Relaxed surfaces of Mg2Fe6Ni6As7 (P-6)

Miller indices refer to the conventional cell with roughly a = 9.4 Å, c = 3.7 Å. A slab's termination, or an adsorbate's site, needn't be the most stable one. Unless it was free, the lattice is the bulk crystal's, which may come from another functional.

A (11-21) slab (28 As, 24 Fe, 8 Mg and 24 Ni atoms, net moment 23.6 μB), relaxed in r2SCAN with the first 32 atoms held:
84
Lattice="10.3059 0 0 3.353 9.7762 0 0 0 25.8094" pbc="T T F"
Fe 10.061 0.924 10.975
Ni 8.634 3.517 11.018
Fe 11.073 5.212 11.048
As 2.941 6.316 11.316
Fe 5.684 0.776 11.391
As 6.674 5.082 11.445
Mg 11.254 8.321 11.468
Ni 8.649 6.168 11.639
As 4.19 2.627 11.846
As 7.922 1.361 11.993
Ni 6.287 7.544 12.006
As 4.865 9.618 12.36
Ni 6.406 3.102 12.503
As 8.568 8.379 12.479
Ni 4.484 5.022 12.736
Fe 3.694 0.421 12.941
Mg 1.509 2.669 12.868
As 9.764 4.63 13.021
Ni 3.785 7.639 13.073
Fe 11.999 5.715 13.326
Fe 9.663 0.286 13.366
Fe 8.852 2.613 13.829
Ni 7.425 5.207 13.872
Fe 9.864 6.902 13.902
Fe 4.475 2.465 14.245
As 12.037 8.005 14.17
Mg 6.692 0.234 14.322
As 5.465 6.771 14.299
Ni 7.439 7.857 14.493
As 2.981 4.316 14.7
As 6.713 3.05 14.847
Ni 5.078 9.234 14.86
As 3.513 4.963 7.084
As 1.909 1.429 7.236
Mg 7.119 9.265 7.505
Fe 4.944 6.765 7.872
Fe 3.945 2.681 8.12
Ni 5.572 4.502 8.136
Fe 1.716 3.695 8.156
Fe 4.403 9.18 8.258
Ni 10.187 1.812 8.475
As 7.676 3.551 8.452
Mg 12.448 6.661 8.708
Fe 10.218 8.874 8.838
As 5.476 1.001 8.93
Ni 9.722 4.436 8.889
As 12.474 9.476 8.915
Ni 7.452 5.792 9.315
As 9.726 6.633 9.463
Ni 7.743 1.518 9.586
As 6.101 7.886 9.57
Mg 2.686 1.014 10.03
Ni 5.755 3.15 10.058
Fe 3.165 4.001 10.071
Fe 8.264 8.512 10.125
Ni 4.94 5.828 10.174
As 10.994 3.018 10.274
Fe 3.889 8.383 10.499
As 10.623 1.557 15.152
As 4.008 0.328 15.298
Ni 5.221 4.789 15.43
Ni 3.245 6.668 15.441
Mg 10.572 4.464 15.836
Fe 2.508 2.189 15.889
Ni 12.89 9.387 15.872
As 8.517 6.346 16.007
Fe 8.438 1.924 16.248
Fe 10.8 7.384 16.186
Ni 6.152 7.014 16.601
Fe 8.635 8.634 16.644
Fe 7.653 4.223 16.759
Fe 3.369 4.097 17.104
Mg 5.454 2.028 17.193
Ni 6.266 9.665 17.233
As 10.732 9.698 17.232
As 4.302 8.579 17.282
Ni 0.665 1.279 17.466
As 5.627 4.906 17.836
Ni 3.961 6.427 17.797
As 12.012 5.895 17.909
Ni 12.401 8.133 17.861
As 9.382 3.114 18.068
Fe 1.348 3.585 18.273
As 2.981 1.872 18.427

A (20-21) slab (28 As, 24 Fe, 8 Mg and 24 Ni atoms, net moment 21.4 μB), relaxed in r2SCAN with the first 32 atoms held:
84
Lattice="9.7137 0 0 -4.8403 10.9621 0 0 0 25.3716" pbc="T T F"
As 7.054 1.635 10.495
Ni 7.641 3.888 10.905
Fe -2.353 9.332 10.937
Ni -1.446 6.54 10.98
Fe 2.304 0.864 11.144
Ni 1.787 3.484 11.246
Ni 1.715 6.241 11.232
Ni 0.306 8.539 11.604
As 2.67 8.567 11.58
Fe 5.692 5.411 11.931
Fe 1.732 10.748 12.052
Mg 4.853 2.388 12.169
As -0.676 10.605 12.173
As -3.316 7.696 12.314
As 3.343 4.815 12.432
As 0.624 1.922 12.561
Mg 4.873 10.112 12.588
Fe 7.993 1.744 12.711
Fe 4.006 7.106 12.811
Ni -0.244 4.306 12.861
As 0.012 6.83 13.043
As 7.054 3.908 13.196
Fe 2.487 0.644 13.637
Ni -2.073 6.162 13.606
Ni -1.446 8.814 13.681
Fe 2.304 3.138 13.844
Ni 1.787 5.757 13.946
Ni 1.715 8.515 13.932
Ni 0.306 10.813 14.305
As 2.67 10.841 14.281
Fe 5.692 7.685 14.631
Fe 6.573 2.06 14.752
As 5.682 8.554 7.171
As -0.038 2.37 7.63
Fe 3.357 8.362 7.611
As 2.179 10.415 7.554
Ni 4.64 10.657 7.822
Ni 7.659 1.557 8.315
Ni -1.275 4.078 8.584
As 2.567 6.214 8.552
Fe -2.505 7.327 8.622
Fe -2.567 9.808 8.599
Ni 1.662 1.278 8.672
Ni 1.458 3.914 8.729
Ni 0.268 6.362 8.997
Mg 4.967 0.2 9.277
Fe 5.686 3.107 9.303
As -0.595 8.502 9.284
As 6.389 5.319 9.431
Fe 1.781 8.464 9.353
As 3.336 2.542 9.497
Mg 4.783 7.643 9.84
Fe 3.078 10.37 9.942
As -4.281 10.672 10
Fe 3.936 4.822 10.07
Ni -0.264 2.054 10.287
As 0.019 4.661 10.426
As 4.147 1.905 14.872
As -3.312 9.933 14.916
Mg 4.892 4.688 15.029
As 3.352 7.148 15.094
Mg 0.089 1.468 15.222
As 0.661 4.271 15.337
Fe -1.724 4.007 15.391
Ni -0.121 7.071 15.384
Fe 4.089 9.535 15.668
As -2.404 6.304 16.012
As 0.016 9.332 16.144
Ni 3.157 0.171 16.222
Ni -2.092 8.515 16.274
Fe 2.539 2.998 16.444
Ni 1.9 10.753 16.505
Fe 2.259 5.55 16.58
Ni 1.987 8.194 16.581
Ni 4.96 2.597 16.874
As 7.232 2.093 17.154
Fe 6.575 4.403 17.265
Fe -3.906 9.859 17.303
Mg 4.908 7.067 17.363
Fe 8.892 0.495 17.593
Mg -0.169 3.396 17.718
As 1.501 1.229 17.787
As 4.099 4.538 17.858
As 3.442 9.217 18.141

A (10-11) slab (28 As, 24 Fe, 8 Mg and 24 Ni atoms, net moment 21.3 μB), relaxed in r2SCAN with the first 32 atoms held:
84
Lattice="9.7137 0 0 -4.8403 9.0985 0 0 0 27.1953" pbc="T T F"
Ni -0.244 1.764 11.408
As 2.67 6.213 11.45
Ni 0.306 6.179 11.464
As 7.054 1.285 11.609
As 6.398 5.163 11.892
Fe 2.304 0.356 12
Fe 4.006 4.453 12.191
As 0.012 4.12 12.331
Fe 1.732 8.156 12.547
As -0.676 7.983 12.62
Ni 7.641 3.315 12.67
Ni 1.787 2.828 12.875
Mg 4.873 7.389 12.87
Mg 4.853 1.507 13.431
Ni -1.446 5.825 13.528
As 0.624 0.946 13.667
Ni 1.715 5.465 13.68
Fe 7.993 0.732 13.757
Fe 5.692 4.465 14.101
Fe -2.353 8.504 14.315
As 3.343 3.747 14.403
Ni -0.244 3.133 14.661
Ni 0.306 7.549 14.718
As 2.67 7.583 14.703
As 7.054 2.654 14.863
As -3.316 6.533 15.145
Fe 2.304 1.726 15.254
Fe 4.006 5.822 15.444
As 0.012 5.49 15.584
Fe 6.573 0.427 15.801
As 4.164 0.254 15.873
Ni -2.073 4.684 15.923
As 5.686 7.486 7.162
Fe 3.409 7.222 7.545
As 3.293 1.083 7.72
Ni 1.87 2.92 7.782
As 2.663 5.02 7.773
Fe 5.525 1.761 7.917
As 2.195 9.091 8.171
Fe -2.531 5.968 8.267
Ni 9.481 0.22 8.439
As 6.376 3.834 8.526
Ni 0.458 4.847 8.558
Fe -2.497 8.305 8.846
As -0.043 2.696 8.995
Fe 3.928 3.19 9.035
As -0.565 6.741 9.243
Fe 1.831 6.859 9.296
Ni 7.6 1.938 9.416
Mg 4.783 5.939 9.541
Ni 1.784 1.47 9.725
Mg 4.844 0.193 10.077
Ni -1.522 4.462 10.219
Fe 3.133 8.487 10.471
As -4.206 8.662 10.516
Ni 1.752 4.084 10.569
Fe 5.676 3.1 10.793
Fe -2.334 7.105 10.982
As 3.354 2.365 11.207
Ni 1.79 4.206 16.095
Mg 4.903 8.681 16.224
Ni -1.296 7.175 16.743
Mg 4.91 2.712 16.792
Ni 1.64 6.878 16.935
Fe 7.993 2.109 16.974
As 0.645 2.335 16.958
Fe 5.749 5.84 17.355
Fe 2.489 0.709 17.632
As 3.449 4.987 17.554
Ni -0.208 4.623 17.814
Ni 0.318 8.94 17.931
As 2.63 8.959 18.054
As 7.231 4.013 18.315
Fe 3.953 7.097 18.449
Fe 2.353 3.023 18.474
Fe 6.48 1.841 18.875
Ni -2.085 6.123 18.911
As -3.581 7.905 18.905
Ni 1.878 5.403 19.046
As 0.094 6.774 18.994
Mg -0.138 1.147 19.208
As 4.108 1.579 19.488
Ni -1.448 8.431 19.457
Mg 4.783 4.216 19.67
